Relaxed structures from a DFT study of Co on Al's site in GaAlAs2 (P-4m2)

They can include metastable forms and reference structures, such as a clean host or a free molecule. Learned potentials proposed many of the starting structures, and made any amorphous part.

A periodic cell (Al11As24CoGa12, atomic moments summing to 1.9 μB), relaxed in r2SCAN:
48
Lattice="-4.0142 -8.0284 -5.6691 4.0142 -8.0284 5.6691 -8.0284 4.0142 5.6691" pbc="T T T"
Al -5.998 -6.018 -2.853
Co -2.01 -6.017 -2.823
As -2.012 -7.932 -1.45
As -2.006 -12.029 -1.422
As -6.025 -8.019 -1.426
As -2.016 -4.107 -1.449
As -6.029 -4.013 -1.422
Ga 0.004 -12.065 0.008
Ga -4.005 -8.023 -0.01
Ga -0.018 -8.021 -0.011
Ga -8.03 -3.984 0.011
Ga -4.011 -4.024 -0.013
Ga -0.013 -4.026 -0.02
As -4.006 -10.035 1.417
As -0.003 -10.043 1.415
As -8.029 -6.009 1.419
As -4.029 -6.024 1.431
As -0.003 -6.021 1.434
As -4.015 -2.008 1.418
As -0.011 -1.999 1.412
As 0.083 -14.044 1.49
As -8.114 -2.008 1.498
Al -6.012 -10.027 2.834
Al -2.001 -10.036 2.836
Al -10.038 -5.984 2.816
Al -6.03 -6.015 2.847
Al -2.017 -6.02 2.836
Al -6.043 -2.012 2.814
Al -2.012 -2.002 2.837
As -6.017 -12.04 4.245
As -2.01 -8.03 4.249
As 2.013 -8.043 4.25
As -2.012 -4.013 4.247
As -6.019 -0.002 4.243
As -6.02 -8.027 4.251
As -6.026 -4.007 4.253
Ga -8.02 -12.015 5.676
Ga -4.014 -8.065 5.682
Ga 0.003 -8.033 5.663
Ga -4.019 -4.011 5.67
Ga 0 -4.01 5.663
Ga -4.015 0.004 5.664
As -4.003 -6.033 7.084
As 0.009 -6.021 7.085
As -4.008 -2.003 7.094
Al -6.013 -6.057 8.481
Al -1.998 -6.023 8.502
Al -6.02 -2.006 8.493

A periodic cell (Al11As24CoGa12, atomic moments summing to 3.2 μB), relaxed in r2SCAN:
48
Lattice="-4.0142 -8.0284 -5.6691 4.0142 -8.0284 5.6691 -8.0284 4.0142 5.6691" pbc="T T T"
Ga -4.009 -8.021 -5.656
Al -5.989 -6.02 -2.832
As -2.01 -7.97 -1.45
As -2.008 -12.039 -1.421
As -6.024 -8.026 -1.424
As -2.015 -4.066 -1.446
As -6.028 -4.01 -1.42
Ga 0.005 -12.041 0.012
Ga -4.006 -8.032 -0.008
Ga -0.01 -8.026 -0.012
Ga -8.035 -4.018 0.007
Ga -4.011 -4.014 -0.008
Ga -0.01 -4.01 -0.015
As -4.013 -10.037 1.419
As -0.001 -10.029 1.427
As -8.027 -6.028 1.425
As -4.014 -6.025 1.419
As -0.003 -6.019 1.419
As -8.115 -2.012 1.445
As -4.038 -2.005 1.422
As -0.016 -2.009 1.428
As 0.087 -14.045 1.458
Al -6.02 -10.03 2.834
Al -2.007 -10.036 2.837
Al -10.037 -6.003 2.831
Al -6.019 -6.023 2.836
Al -2.01 -6.022 2.833
Co -10.027 -2.003 2.843
Al -6.058 -2.009 2.832
Al -2.025 -2.004 2.839
As -6.025 -12.037 4.245
As -6.021 -8.029 4.249
As -2.013 -8.03 4.248
As -6.022 -4.016 4.242
As -2.01 -4.016 4.242
As -6.021 0.002 4.241
As 2.006 -8.032 4.252
Ga -4.018 -8.033 5.681
Ga -0.005 -8.03 5.67
Ga -4.015 -4.01 5.666
Ga -0.002 -4.012 5.666
Ga -4.017 0.002 5.664
As -3.998 -6.015 7.092
As 0.026 -6.019 7.088
As -4.012 -2.005 7.087
Al -6.01 -6.036 8.498
Al -1.989 -6.019 8.505
Al -6.021 -2.006 8.492

A periodic cell (Al11As24CoGa12, charge +2), relaxed in r2SCAN:
48
Lattice="-4.0142 -8.0284 -5.6691 4.0142 -8.0284 5.6691 -8.0284 4.0142 5.6691" pbc="T T T"
Al -5.984 -6.011 -2.79
Co -2 -6.023 -2.776
As -2.018 -7.957 -1.54
As -2.034 -4.107 -1.522
As -1.982 -12.052 -1.401
As -6.027 -8.04 -1.445
As -6.054 -3.982 -1.402
Ga -4.03 -8.008 -0.035
Ga -11.995 -4.035 0.006
Ga -8.085 -4.032 0.005
Ga -4.037 -4.039 -0.023
As -3.991 -10.025 1.378
As -0.009 -10.02 1.421
As -8.033 -6.036 1.4
As -4.007 -6.031 1.406
As -0.015 -6.043 1.425
As -4.054 -2.019 1.401
As -0.04 -2.038 1.394
As 0.194 -14.042 1.538
As -8.226 -2.003 1.519
Al -6.007 -10.016 2.792
Al -2.019 -10.016 2.834
Al -10.049 -6.06 2.772
Al -6.026 -6.016 2.807
Al -2.02 -6.031 2.845
Al -6.068 -2.026 2.848
Al -2.042 -2.027 2.824
As -6.02 -12.022 4.217
As -6.011 -8.027 4.224
As -6.016 -4.032 4.236
As -1.999 -4.022 4.238
As -6.018 0 4.224
As -2.021 -8.039 4.279
As 2.023 -8.025 4.287
Ga -8.03 -3.997 5.618
Ga -8.024 -0.057 5.62
Ga -4.016 -0.024 5.647
Ga -7.975 -8 5.672
Ga -4.05 -8.003 5.671
Ga 0 -8.03 5.675
Ga -3.998 -4.009 5.651
Ga 0.011 -4.014 5.654
As -3.985 -6.013 7.09
As 0.057 -6.016 7.081
As -4.013 -2.014 7.077
Al -6.002 -5.993 8.46
Al -1.965 -6.021 8.49
Al -6.013 -2.014 8.481

A periodic cell (Al11As24CoGa12, charge +2, atomic moments summing to 1.8 μB), relaxed in r2SCAN:
48
Lattice="-4.0142 -8.0284 -5.6691 4.0142 -8.0284 5.6691 -8.0284 4.0142 5.6691" pbc="T T T"
Ga -4.003 -8.009 -5.643
Al -6.052 -6.005 -2.827
As -2.005 -7.944 -1.526
As -2.018 -4.111 -1.513
As -2 -12.041 -1.395
As -6.031 -8.034 -1.44
As -6.052 -3.989 -1.397
Ga -4.015 -8.002 -0.053
Ga -4.013 -12.034 -0.009
Ga 0.011 -12.039 0.021
Ga -8.056 -4.006 0.034
Ga -4.018 -4.044 -0.043
As -4.008 -10.009 1.399
As -0.021 -10.009 1.423
As -8.019 -6.038 1.421
As -4.018 -6.029 1.418
As -0.005 -6.036 1.431
As -3.998 -2.027 1.39
As -0.007 -2.033 1.393
As 0.063 -14.033 1.557
As -8.091 -2.011 1.558
Al -6.008 -10.016 2.825
Al -2.024 -10.016 2.831
Al -10.034 -6.036 2.793
Al -6.02 -6.03 2.833
Al -2.017 -6.03 2.828
Co -10.037 -2.004 2.81
Al -5.987 -2.027 2.821
Al -2.003 -2.018 2.805
As -2 -4.015 4.249
As -6.007 -0.013 4.238
As -6.024 -12.015 4.271
As -6.013 -8.029 4.284
As -2.024 -8.031 4.289
As 2.008 -8.017 4.29
As -6.001 -4.023 4.256
Ga -8.038 -3.994 5.609
Ga -8.032 -0.048 5.611
Ga -4.026 -8.031 5.717
Ga -0.004 -8.02 5.676
Ga -3.995 -4.014 5.66
Ga -4.01 -0.019 5.65
As -4.009 -6.008 7.119
As -0.012 -6.009 7.098
As -4.007 -2.011 7.105
Al -6.028 -6.002 8.485
Al -2.004 -6.008 8.52
Al -6.017 -2.007 8.496

A periodic cell (Al11As24CoGa12, charge -2, atomic moments summing to 1.8 μB), relaxed in r2SCAN:
48
Lattice="-4.0142 -8.0284 -5.6691 4.0142 -8.0284 5.6691 -8.0284 4.0142 5.6691" pbc="T T T"
Al -6.025 -6.016 -2.856
Al -2.003 -9.98 -2.79
As -1.996 -7.896 -1.52
As -1.998 -4.147 -1.522
As -2.014 -12.036 -1.429
As -6.013 -8.018 -1.419
As -6.011 -4.019 -1.417
Ga -0.024 -16.021 0.034
Ga -0.021 -12.084 0.04
Ga -8.023 -8.01 0.005
Ga -3.939 -8.03 -0.041
Ga -0.068 -8.05 -0.035
Ga -8.001 -3.962 0.046
Ga -3.938 -4.011 -0.045
Ga -0.067 -3.997 -0.036
As -4.017 -10.033 1.424
As 0.002 -10.046 1.425
As -8.023 -6.012 1.439
As -4.013 -6.021 1.414
As 0.001 -6.022 1.398
As -3.989 -2.006 1.416
As 0.02 -2.001 1.424
As 0.004 -14.055 1.467
As -8.063 -2.01 1.513
Co -10.069 -2.006 2.73
Al -2.001 -10.051 2.836
Al -6.007 -6.022 2.847
Al -2 -6.021 2.818
Al 1.987 -6.018 2.828
Al -6.012 -2.002 2.809
Al -1.987 -1.986 2.83
Al 1.993 -10.09 2.877
Al -6.016 -10.033 2.858
As -2.013 -8.027 4.237
As 2 -8.031 4.233
As -2.012 -4.01 4.24
As -6.021 -12.038 4.274
As -6.021 -8.028 4.271
As -6.026 -4.006 4.251
As -6.023 -0.004 4.255
Ga -3.999 -8.086 5.718
Ga 0 -8.029 5.667
Ga -4.023 -4.019 5.679
Ga -0.003 -4.013 5.672
As -4.029 -6.026 7.101
As -0.032 -6.022 7.097
As -4.012 -2.002 7.101
Al -2.029 -6.017 8.527

A periodic cell (Al11As24CoGa12, charge -4), relaxed in r2SCAN:
48
Lattice="-4.0142 -8.0284 -5.6691 4.0142 -8.0284 5.6691 -8.0284 4.0142 5.6691" pbc="T T T"
Al -5.932 -6.021 -2.903
Al -2.043 -9.953 -2.77
As -2.005 -7.854 -1.553
As -2.003 -4.183 -1.566
As -2.045 -12.038 -1.45
As -6.015 -8.003 -1.411
As -5.986 -4.038 -1.441
Ga -3.909 -3.994 -0.066
Ga -0.042 -15.964 0.047
Ga -0.039 -12.167 0.043
Ga -0.11 -8.067 -0.042
Ga -8.047 -7.988 -0.006
Ga -3.913 -8.049 -0.045
Ga -0.118 -3.955 -0.039
Ga -7.984 -3.915 0.044
As -4.034 -10.064 1.434
As -0.005 -10.091 1.398
As -8.063 -5.994 1.439
As -4.026 -6.014 1.396
As -0.009 -6.007 1.358
As -4.033 -1.977 1.42
As -0.01 -1.963 1.436
As 0.189 -14.067 1.537
As -8.198 -2.006 1.549
Al -1.988 -10.076 2.817
Al -6.027 -6.028 2.826
Al -2.003 -6.017 2.789
Al 1.956 -6.017 2.812
Co -10.032 -2.01 2.823
Al -6.095 -1.979 2.779
Al -2.019 -1.958 2.828
Al -6.031 -10.056 2.861
Al 1.959 -10.114 2.881
As -6.034 -8.031 4.25
As -2.006 -8.027 4.192
As 1.983 -8.035 4.2
As -6.064 -3.998 4.222
As -2.038 -4.005 4.227
As -6.06 0.01 4.247
As -6.032 -12.057 4.273
Ga -0.008 -8.015 5.642
Ga -3.995 -8.131 5.708
Ga -4.065 -4.035 5.661
Ga -0.023 -4.03 5.666
As -4.058 -6.041 7.088
As -0.016 -6.03 7.098
As -4.027 -2.005 7.085
Al -2.042 -6.013 8.506

A periodic cell (Al11As24CoGa12, charge -3, atomic moments summing to 1.2 μB), relaxed in r2SCAN:
48
Lattice="-4.0142 -8.0284 -5.6691 4.0142 -8.0284 5.6691 -8.0284 4.0142 5.6691" pbc="T T T"
Al -5.976 -6.009 -2.867
Al -2.029 -9.966 -2.782
As -2.004 -7.904 -1.49
As -2.004 -4.167 -1.55
As -2.044 -12.024 -1.45
As -6.002 -8.005 -1.41
As -6.006 -4.025 -1.408
Ga -3.918 -3.999 -0.051
Ga -0.038 -12.123 0.026
Ga -3.93 -8.056 -0.012
Ga -0.073 -8.078 -0.024
Ga -8.03 -7.998 -0.003
Ga -0.097 -3.988 -0.047
Ga -0.013 -15.977 0.057
Ga -7.994 -3.943 0.062
As 0.01 -10.09 1.43
As -8.038 -6.01 1.45
As -4.014 -6.013 1.406
As 0.01 -6.017 1.373
As -4.001 -1.992 1.431
As 0.009 -1.986 1.413
As 0.087 -14.028 1.506
As -4.028 -10.069 1.463
As -8.113 -1.976 1.501
Al -1.983 -10.066 2.839
Al -6.006 -6.02 2.843
Al -1.989 -6.003 2.795
Al 1.977 -6.011 2.826
Co -10.027 -2.071 2.774
Al -6.056 -1.991 2.792
Al -1.99 -1.97 2.833
Al 1.988 -10.105 2.894
Al -6.028 -10.046 2.872
As -1.973 -8.007 4.194
As 2.02 -8.024 4.236
As -6.037 -3.996 4.24
As -2.022 -4.001 4.24
As -6.04 0.004 4.249
As -6.02 -12.048 4.281
As -6.027 -8.025 4.262
Ga -3.974 -8.098 5.676
Ga 0.013 -8.026 5.663
Ga -4.04 -4.028 5.681
Ga -0.012 -4.017 5.676
As -4.044 -6.043 7.096
As -0.017 -6.025 7.101
As -4.017 -1.998 7.092
Al -2.032 -6.013 8.514

A periodic cell (Al11As24CoGa12, charge -1, atomic moments summing to 2.5 μB), relaxed in r2SCAN:
48
Lattice="-4.0142 -8.0284 -5.6691 4.0142 -8.0284 5.6691 -8.0284 4.0142 5.6691" pbc="T T T"
Ga -4.017 -8 -5.644
Al -5.997 -6.015 -2.851
Al -2.007 -10.017 -2.817
Co -2.008 -6.019 -2.823
As -2.01 -7.974 -1.467
As -2.01 -4.068 -1.471
As -2.005 -12.046 -1.423
As -6.022 -8.02 -1.427
As -6.02 -4.014 -1.418
Ga -0.001 -12.073 0.029
Ga -8.03 -8.021 -0.005
Ga -3.988 -8.034 -0.018
Ga -0.033 -8.038 -0.018
Ga -8.023 -3.981 0.024
Ga -3.983 -4.01 -0.019
Ga -0.034 -4 -0.025
As -4.012 -10.037 1.421
As 0.004 -10.039 1.424
As -8.033 -6.018 1.42
As -4.017 -6.023 1.415
As -0.005 -6.017 1.407
As -4.015 -2.006 1.42
As 0.003 -2.005 1.422
As 0.066 -14.052 1.475
As -8.094 -2.007 1.475
Al -6.019 -10.033 2.841
Al -1.999 -10.041 2.838
Al -6.022 -6.02 2.834
Al -2.008 -6.021 2.826
Al 1.996 -6.02 2.826
Al -6.044 -2.007 2.814
Al -2.005 -1.997 2.833
Al 2.01 -10.052 2.851
As -6.024 -8.025 4.248
As -2.012 -8.027 4.244
As 2.01 -8.024 4.245
As -6.028 -4.011 4.242
As -2.011 -4.013 4.24
As -6.025 -0.002 4.241
As -6.021 -12.04 4.251
Ga -4.015 -8.063 5.691
Ga 0.002 -8.029 5.667
Ga -4.021 -4.017 5.67
Ga 0 -4.014 5.666
As -4.013 -6.024 7.088
As 0.001 -6.021 7.089
As -4.014 -2.005 7.09
Al -2.007 -6.017 8.509

A periodic cell (Al11As24CoGa12, charge +1, atomic moments summing to 1.1 μB), relaxed in r2SCAN:
48
Lattice="-4.0142 -8.0284 -5.6691 4.0142 -8.0284 5.6691 -8.0284 4.0142 5.6691" pbc="T T T"
Ga -4.01 -8.009 -5.645
Al -6.052 -6.006 -2.829
Co -2.017 -6.02 -2.842
As -6.038 -8.031 -1.454
As -2.013 -7.944 -1.532
As -2.026 -4.112 -1.522
As -2.007 -12.041 -1.41
As -6.061 -3.986 -1.41
Ga -4.023 -8.002 -0.05
Ga 0.005 -12.04 0.02
Ga -8.064 -4.003 0.038
Ga -4.027 -4.041 -0.042
As -4.012 -10.017 1.383
As -0.031 -10.017 1.41
As -8.019 -6.034 1.414
As -4.023 -6.029 1.409
As -0.019 -6.031 1.418
As -4.005 -2.018 1.384
As -0.018 -2.025 1.386
As 0.07 -14.035 1.551
As -8.111 -2.009 1.565
Al -6.013 -10.013 2.824
Al -2.033 -10.014 2.833
Al -10.04 -6.034 2.782
Al -6.022 -6.025 2.841
Al -2.026 -6.026 2.837
Al -5.997 -2.027 2.824
Al -2.013 -2.019 2.812
As -6.005 -4.021 4.248
As -2.009 -4.015 4.234
As -6.007 -0.008 4.23
As -6.027 -12.012 4.26
As -6.016 -8.032 4.272
As -2.035 -8.032 4.274
As 1.997 -8.02 4.276
Ga -8.043 -3.989 5.611
Ga -8.036 -0.04 5.607
Ga -4.036 -8.033 5.721
Ga -0.018 -8.018 5.674
Ga -4.001 -4.01 5.665
Ga -0.009 -4.01 5.658
Ga -4.012 -0.017 5.657
As -4.009 -6.01 7.109
As -0.014 -6.008 7.091
As -4.012 -2.01 7.092
Al -6.034 -6.002 8.469
Al -2.006 -6.008 8.523
Al -6.027 -2.006 8.483

A periodic cell (Al11As24CoGa12, charge +1, atomic moments summing to 2.6 μB), relaxed in r2SCAN:
48
Lattice="-4.0142 -8.0284 -5.6691 4.0142 -8.0284 5.6691 -8.0284 4.0142 5.6691" pbc="T T T"
Al -5.992 -6.022 -2.839
Co -1.996 -6.017 -2.817
As -2.007 -12.032 -1.415
As -6.029 -8.024 -1.424
As -2.014 -7.949 -1.431
As -2.015 -4.085 -1.429
As -6.032 -4.009 -1.422
Ga -4.022 -8.023 -0.002
Ga -8.037 -4.017 -0.008
Ga -4.027 -4.023 -0.007
As -4.007 -10.039 1.416
As -0.008 -10.037 1.42
As -8.024 -6.021 1.424
As -4.021 -6.022 1.434
As -0.005 -6.022 1.44
As -4.039 -2.005 1.421
As -0.025 -2.002 1.426
As 0.103 -14.046 1.482
As -8.135 -2.007 1.464
Al -6.015 -10.026 2.824
Al -2.007 -10.033 2.832
Al -10.036 -5.997 2.804
Al -6.024 -6.021 2.843
Al -2.017 -6.021 2.843
Al -6.059 -2.013 2.827
Al -2.031 -2.006 2.838
As -6.023 -12.035 4.242
As -2.01 -4.013 4.248
As -6.015 0.003 4.243
As -6.022 -8.034 4.254
As -2.01 -8.035 4.252
As 2.007 -8.039 4.257
As -6.019 -4.015 4.25
Ga -8.018 -12.035 5.667
Ga -8.02 -8.03 5.67
Ga -4.016 -8.029 5.665
Ga -0.003 -8.032 5.664
Ga -8.024 -4.001 5.659
Ga -4.012 -4.007 5.662
Ga -0.002 -4.01 5.661
Ga -8.021 -0.012 5.657
Ga -4.016 -0.003 5.661
As -3.994 -6.02 7.093
As 0.029 -6.02 7.086
As -4.008 -2.007 7.091
Al -6.01 -6.041 8.469
Al -1.985 -6.022 8.496
Al -6.013 -2.005 8.486

A periodic cell (Al23As48CoGa24, atomic moments summing to 1.9 μB), relaxed in r2SCAN:
96
Lattice="8.0284 0 -11.3381 4.0142 12.0426 -5.6691 8.0284 4.0142 11.3381" pbc="T T T"
Al 10.041 10.031 -14.181
As 10.033 8.021 -12.763
As 10.032 12.046 -12.781
As 14.087 12.092 -12.835
Ga 12.058 12.083 -11.397
Ga 8.027 0.028 -11.319
Ga 8.021 3.984 -11.31
Ga 12.038 8.033 -11.349
As 8.097 1.993 -9.861
As 8.031 6.015 -9.916
As 12.035 6.023 -9.909
As 8.029 10.035 -9.924
As 12.058 10.057 -9.95
As 16.057 14.058 -9.931
Co 10.037 2.007 -8.51
Al 10.027 6 -8.49
Al 6.023 10.036 -8.504
Al 10.037 10.045 -8.521
Al 14.052 10.038 -8.516
Al 14.056 14.047 -8.51
As 10.044 3.938 -7.147
As 6.024 4.01 -7.104
As 6.02 8.025 -7.095
As 10.038 8.027 -7.106
As 14.046 8.031 -7.098
As 6.019 12.038 -7.086
As 10.035 12.048 -7.098
As 14.049 12.04 -7.094
Ga 8.046 4.021 -5.706
Ga 12.015 4.023 -5.696
Ga 8.027 8.03 -5.679
Ga 12.036 8.027 -5.676
Ga 12.041 12.041 -5.673
Ga 16.058 12.039 -5.672
Ga 8.021 12.051 -5.658
As 4.014 2.01 -4.258
As 8.04 2.018 -4.265
As 8.029 6.014 -4.257
As 12.039 6.026 -4.253
As 4.018 10.036 -4.256
As 8.033 10.029 -4.255
As 16.058 14.051 -4.251
As 4.011 6.018 -4.249
As 12.047 10.036 -4.25
As 16.059 10.033 -4.248
As 12.044 14.048 -4.248
Al 2.01 1.998 -2.835
Al 6.023 2.008 -2.847
Al 2.006 6.007 -2.83
Al 6.014 6.01 -2.836
Al 10.034 6.019 -2.84
Al 14.047 6.012 -2.84
Al 6.024 10.043 -2.846
Al 10.037 10.029 -2.841
Al 14.053 10.025 -2.833
Al 10.032 14.041 -2.834
Al 14.053 14.044 -2.837
As 1.997 3.998 -1.409
As 6.002 3.997 -1.399
As 10.03 4.012 -1.424
As 14.055 4.009 -1.423
As 6.02 8.023 -1.426
As 10.032 8.025 -1.425
As 14.051 8.016 -1.418
As 10.05 12.034 -1.423
As 14.05 12.037 -1.424
Ga 3.976 3.991 0.044
Ga 8.025 4.01 0.002
Ga 12.045 4.015 -0.009
Ga 8.027 8.027 -0.006
Ga 12.039 8.025 -0.007
Ga 12.046 12.04 0
Ga 16.053 12.036 -0.004
Ga 8.028 12.056 -0.027
As 8.029 6.023 1.421
As 12.041 6.022 1.414
As 8.029 10.042 1.408
As 12.044 10.034 1.417
As 12.047 14.053 1.419
As 3.968 1.965 1.492
Al 6.02 6.018 2.832
Al 10.039 6.019 2.829
Al 14.064 6.026 2.804
Al 10.037 10.04 2.824
Al 14.049 10.032 2.828
Al 10.034 14.05 2.824
As 6.018 4.011 4.243
As 10.034 4.012 4.243
As 10.033 8.031 4.238
As 10.035 12.044 4.242
Ga 8.024 4.016 5.662
Ga 12.044 4.013 5.658
Ga 8.026 8.027 5.663
Ga 12.046 8.031 5.655
Ga 12.039 12.042 5.666
As 8.031 6.023 7.088

A periodic cell (Al23As48CoGa24, charge -1, atomic moments summing to 2.5 μB), relaxed in r2SCAN:
96
Lattice="8.0284 0 -11.3381 4.0142 12.0426 -5.6691 8.0284 4.0142 11.3381" pbc="T T T"
Al 10.046 10.042 -14.17
As 10.037 8.032 -12.757
As 14.047 12.095 -12.802
As 10.043 12.044 -12.749
Ga 12.082 12.041 -11.355
Ga 8.029 0.038 -11.311
Ga 8.033 3.977 -11.309
Ga 8.03 8.024 -11.332
Ga 12.045 8.028 -11.33
As 8.084 2.01 -9.864
As 8.037 6.019 -9.916
As 12.033 6.022 -9.915
As 8.026 10.038 -9.914
As 12.037 10.04 -9.912
As 16.059 14.051 -9.917
Al 6.051 2.002 -8.516
Co 10.04 2 -8.506
Al 6.033 6.012 -8.499
Al 10.035 5.989 -8.479
Al 6.021 10.039 -8.497
Al 10.034 10.035 -8.499
Al 14.05 10.029 -8.511
As 10.039 3.95 -7.135
As 6.029 4.007 -7.084
As 6.023 8.025 -7.089
As 10.034 8.024 -7.095
As 14.043 8.025 -7.09
As 6.023 12.038 -7.079
As 10.028 12.042 -7.09
As 14.048 12.04 -7.096
Ga 4.02 0.001 -5.669
Ga 4.024 4.014 -5.667
Ga 8.07 4.019 -5.69
Ga 12.006 4.013 -5.69
Ga 4.015 8.039 -5.665
Ga 8.032 8.032 -5.663
Ga 12.034 8.023 -5.665
Ga 16.053 12.042 -5.669
Ga 12.038 12.053 -5.675
Ga 8.03 12.078 -5.642
As 8.024 2.013 -4.256
As 12.041 10.043 -4.251
As 4.013 2.009 -4.24
As 4.014 6.027 -4.247
As 8.027 6.021 -4.245
As 12.05 6.016 -4.244
As 4.023 10.046 -4.246
As 8.022 10.042 -4.247
As 16.06 10.038 -4.242
As 12.041 14.053 -4.237
As 16.064 14.056 -4.247
Al 2.01 2.004 -2.817
Al 6.029 2.005 -2.835
Al 10.032 2.006 -2.847
Al 2.012 6.016 -2.824
Al 6.023 6.018 -2.833
Al 10.037 6.022 -2.838
Al 14.05 6.021 -2.825
Al 10.029 10.04 -2.837
Al 14.047 10.033 -2.833
Al 6.023 10.059 -2.811
Al 14.053 14.047 -2.835
As 2.012 4.017 -1.409
As 6.017 4.013 -1.423
As 10.034 4.013 -1.423
As 14.057 4.009 -1.419
As 6.016 8.026 -1.424
As 10.031 8.03 -1.419
As 14.057 8.033 -1.414
As 10.029 12.044 -1.419
As 14.048 12.042 -1.417
Ga 4.021 3.983 0.027
Ga 8.023 4.008 -0.003
Ga 12.046 4.024 -0.003
Ga 8.02 8.03 0.001
Ga 12.043 8.026 0
Ga 7.991 12.047 -0.024
Ga 12.033 12.04 -0.001
As 8.025 6.021 1.422
As 12.046 6.026 1.433
As 8.034 10.046 1.42
As 12.048 10.035 1.428
As 12.045 14.054 1.42
As 3.963 2.012 1.465
Al 5.992 2.006 2.819
Al 6.012 6.013 2.833
Al 10.034 6.019 2.835
Al 10.036 10.031 2.835
Al 10.032 14.049 2.831
As 10.034 12.04 4.249
As 6.013 4.011 4.25
As 10.035 4.012 4.25
As 10.037 8.026 4.255
Ga 8.02 4.02 5.665
Ga 8.023 8.026 5.672
As 8.032 6.024 7.1

A periodic cell (Al23As48CoGa24, charge +1, atomic moments summing to 1.2 μB), relaxed in r2SCAN:
96
Lattice="8.0284 0 -11.3381 4.0142 12.0426 -5.6691 8.0284 4.0142 11.3381" pbc="T T T"
As 14.077 12.108 -12.851
As 10.03 8.029 -12.756
As 10.033 12.042 -12.768
Ga 12.053 12.086 -11.385
Ga 8.04 4.021 -11.323
Ga 12.037 8.034 -11.347
As 12.063 10.056 -9.951
As 8.014 6.038 -9.925
As 12.036 6.019 -9.911
As 8.025 10.049 -9.92
As 16.059 14.057 -9.922
As 8.124 2.035 -9.837
Al 6.042 2.022 -8.484
Co 10.051 2.008 -8.496
Al 10.014 6.016 -8.518
Al 10.038 10.047 -8.529
Al 14.054 10.037 -8.52
Al 14.051 14.048 -8.507
As 9.98 3.938 -7.178
As 6.002 4.03 -7.086
As 6.017 8.029 -7.09
As 10.036 8.026 -7.105
As 14.046 8.032 -7.103
As 6.032 12.04 -7.09
As 10.046 12.04 -7.096
As 14.053 12.038 -7.1
Ga 8.01 4.023 -5.686
Ga 12.015 3.983 -5.719
Ga 8.025 8.026 -5.681
Ga 12.04 8.023 -5.685
Ga 8.035 12.032 -5.668
Ga 12.052 12.04 -5.677
Ga 16.052 12.04 -5.672
Ga 4.059 12.055 -5.633
As 8.035 2.02 -4.26
As 8.024 6.017 -4.251
As 12.027 6.006 -4.276
As 8.046 10.026 -4.253
As 12.054 10.028 -4.256
As 16.055 10.036 -4.251
As 12.023 14.047 -4.256
As 16.045 14.053 -4.254
As 4.01 2.013 -4.25
As 4.005 6.025 -4.246
As 4.016 10.037 -4.24
Al 6.015 2.007 -2.84
Al 6.003 6.015 -2.834
Al 10.034 6.011 -2.846
Al 14.048 6.006 -2.85
Al 6.035 10.035 -2.849
Al 10.051 10.019 -2.841
Al 14.058 10.029 -2.833
Al 18.055 10.04 -2.834
Al 10.017 14.034 -2.83
Al 14.037 14.044 -2.839
Al 18.055 14.047 -2.841
As 2 4.011 -1.423
As 5.999 3.998 -1.4
As 10.036 4.013 -1.423
As 14.072 4.028 -1.398
As 6.02 8.026 -1.419
As 10.038 8.017 -1.425
As 14.052 8.012 -1.417
As 10.047 12.028 -1.425
As 14.048 12.04 -1.424
Ga 3.971 4 0.032
Ga 8.024 4.011 -0.005
Ga 12.048 4.018 -0.004
Ga 8.029 8.022 -0.009
Ga 12.042 8.026 -0.006
Ga 12.051 12.045 0.002
Ga 8.039 12.056 -0.025
Ga 16.048 12.061 -0.007
As 8.044 6.019 1.416
As 12.067 6.027 1.418
As 8.026 10.042 1.397
As 12.037 10.038 1.411
As 12.042 14.06 1.416
As 3.923 1.958 1.474
Al 6.03 6.024 2.825
Al 10.052 6.023 2.835
Al 10.032 10.043 2.821
Al 14.034 10.041 2.826
Al 14.048 14.047 2.832
Al 10.051 14.054 2.841
As 6.008 4.012 4.231
As 10.031 4.011 4.241
As 10.026 8.036 4.24
As 10.032 12.044 4.246
Ga 8.024 4.018 5.658
Ga 12.034 4.023 5.663
Ga 8.02 8.033 5.661
Ga 12.022 8.037 5.671
Ga 12.037 12.043 5.666
As 8.025 6.025 7.081
Al 10.029 6.017 8.502
